Relaxed structures: Y2GaAs3

In Y2GaAs3, every Ga atom was replaced by Al, In or Tl. Each began in the structure of Y2GaAs3, and the atoms and the lattice relaxed within its symmetry.

Y2InAs3 (P-6m2), held on the lattice of Y2GaAs3, relaxed in PBEsol (GPAW):
{"group": "P-6m2", "cell": {"a": 3.956, "c": 10.044}, "sites": [["As", "1a", 0, 0, 0], ["As", "2h", "1/3", "2/3", 0.3363], ["In", "1f", "2/3", "1/3", 0.5], ["Y", "2i", "2/3", "1/3", 0.1725]]}
